Relaxed structures: Pm-3m ScRh3(111) on P4/mmm FePt(101)

1 cell of ScRh3(111) on 2 of FePt(101), with [10-1] along [1-1-1]; the film is strained by −0.9% and −3.4% in the plane and +1.4% along its normal. The learned potential PET-MAD placed the film on the substrate, for up to three pairs of terminations. DFT then relaxed up to 6 Å on each side of the interface, with the rest of the substrate held and the rest of the film rigid, and the same atoms of each slab alone.

The interface (12 Fe, 12 Pt, 18 Rh and 6 Sc atoms), relaxed in r2SCAN+rVV10:
48
Lattice="2.7272 4.6038 0 -2.7272 4.6038 0 0 0 38.4" pbc="T T F"
Fe 0 1.13 6.919
Pt -1.364 3.432 6.919
Pt 1.364 3.432 6.919
Fe 0 5.734 6.919
Fe 0 2.746 9.116
Pt -1.364 5.048 9.116
Pt 1.364 5.048 9.116
Fe 0 7.349 9.116
Fe 0 4.361 11.313
Pt -1.364 6.663 11.313
Pt 1.364 6.663 11.313
Fe 0 8.965 11.313
Fe 0 1.366 13.53
Pt -1.363 3.668 13.487
Pt 1.364 3.664 13.489
Fe 0.001 5.966 13.541
Fe -0.001 2.897 15.641
Fe 0.002 7.489 15.632
Pt -1.372 5.197 15.73
Pt 1.373 5.191 15.733
Pt -1.371 2.364 17.849
Pt 1.369 2.367 17.847
Fe 0 4.659 17.889
Fe -0.001 0.024 17.997
Rh -1.363 5.284 20.085
Rh 1.363 5.284 20.088
Rh 0 7.627 20.135
Sc 0 2.966 20.236
Rh 0 1.441 22.427
Rh -1.361 3.752 22.408
Rh 1.361 3.752 22.408
Sc 0 6.05 22.388
Rh 0 4.497 24.675
Rh -1.359 6.791 24.671
Rh 1.358 6.791 24.672
Sc 0 9.092 24.682
Sc 0 2.925 26.951
Rh -1.363 5.228 26.951
Rh 1.363 5.227 26.952
Rh 0 7.53 26.952
Rh 0 1.36 29.216
Rh -1.374 3.672 29.215
Rh 1.374 3.673 29.216
Sc 0 5.966 29.18
Rh 0.003 4.415 31.412
Rh -1.353 6.708 31.411
Rh 1.357 6.705 31.412
Sc 0.004 9.014 31.516

The strained slab of Pm-3m ScRh3(111) alone (18 Rh and 6 Sc atoms), relaxed in r2SCAN+rVV10:
24
Lattice="2.7272 4.6038 0 -2.7272 4.6038 0 0 0 25.6" pbc="T T F"
Sc 0.002 2.989 7.096
Rh -1.35 5.3 7.202
Rh 1.352 5.3 7.202
Rh 0.001 7.587 7.202
Rh 0.001 1.448 9.395
Rh -1.351 3.731 9.392
Rh 1.353 3.731 9.392
Sc 0.001 6.042 9.429
Rh 0.001 4.487 11.65
Rh -1.363 6.782 11.654
Rh 1.364 6.782 11.654
Sc 0 9.081 11.671
Sc 0 2.92 13.937
Rh -1.363 5.223 13.936
Rh 1.363 5.221 13.937
Rh 0 7.524 13.937
Rh 0 1.354 16.202
Rh -1.374 3.666 16.201
Rh 1.374 3.668 16.202
Sc 0 5.961 16.166
Rh 0.003 4.41 18.398
Rh -1.353 6.702 18.397
Rh 1.357 6.7 18.397
Sc 0.004 9.009 18.502
